Relaxed crystal structures

Mn4Ni3Pt (P4/mmm), relaxed in r2SCAN:
{"group": "P4/mmm", "cell": {"a": 2.892, "c": 12.49}, "sites": [["Pt", "1a", 0, 0, 0], ["Mn", "2h", 0.5, 0.5, 0.1401], ["Ni", "2g", 0, 0, 0.2627], ["Mn", "2h", 0.5, 0.5, 0.3807], ["Ni", "1b", 0, 0, 0.5]]}

Mn4Ni3Pt (I4/mmm), relaxed in r2SCAN:
{"group": "I4/mmm", "cell": {"a": 5.324, "c": 7.164}, "sites": [["Mn", "8f", 0.25, 0.25, 0.25], ["Ni", "2a", 0, 0, 0], ["Ni", "4c", 0, 0.5, 0], ["Pt", "2b", 0, 0, 0.5]]}

Mn4Ni4PtSn (R-3m), relaxed in r2SCAN:
{"group": "R-3m", "cell": {"a": 4.229, "c": 26.185}, "sites": [["Pt", "3a", 0, 0, 0], ["Mn", "6c", 0, 0, 0.1011], ["Ni", "6c", 0, 0, 0.2054], ["Mn", "6c", 0, 0, 0.2988], ["Ni", "6c", 0, 0, 0.3985], ["Sn", "3b", 0, 0, 0.5]]}

Mn4Ni4PtZn (R-3m), relaxed in r2SCAN:
{"group": "R-3m", "cell": {"a": 4.17, "c": 25.59}, "sites": [["Pt", "3a", 0, 0, 0], ["Mn", "6c", 0, 0, 0.1038], ["Ni", "6c", 0, 0, 0.2003], ["Mn", "6c", 0, 0, 0.2968], ["Ni", "6c", 0, 0, 0.4007], ["Zn", "3b", 0, 0, 0.5]]}

MgMn4Ni4Pt (R-3m), relaxed in r2SCAN:
{"group": "R-3m", "cell": {"a": 4.215, "c": 25.785}, "sites": [["Pt", "3a", 0, 0, 0], ["Mn", "6c", 0, 0, 0.1025], ["Ni", "6c", 0, 0, 0.2014], ["Mn", "6c", 0, 0, 0.297], ["Ni", "6c", 0, 0, 0.3988], ["Mg", "3b", 0, 0, 0.5]]}

Mn4Ni4PtCd (R-3m), relaxed in r2SCAN:
{"group": "R-3m", "cell": {"a": 4.234, "c": 25.979}, "sites": [["Pt", "3a", 0, 0, 0], ["Mn", "6c", 0, 0, 0.1021], ["Ni", "6c", 0, 0, 0.2033], ["Mn", "6c", 0, 0, 0.2978], ["Ni", "6c", 0, 0, 0.3977], ["Cd", "3b", 0, 0, 0.5]]}

Mn4Ni4PtGa (R-3m), relaxed in r2SCAN:
{"group": "R-3m", "cell": {"a": 4.174, "c": 25.631}, "sites": [["Pt", "3a", 0, 0, 0], ["Mn", "6c", 0, 0, 0.1031], ["Ni", "6c", 0, 0, 0.2], ["Mn", "6c", 0, 0, 0.2971], ["Ni", "6c", 0, 0, 0.4014], ["Ga", "3b", 0, 0, 0.5]]}
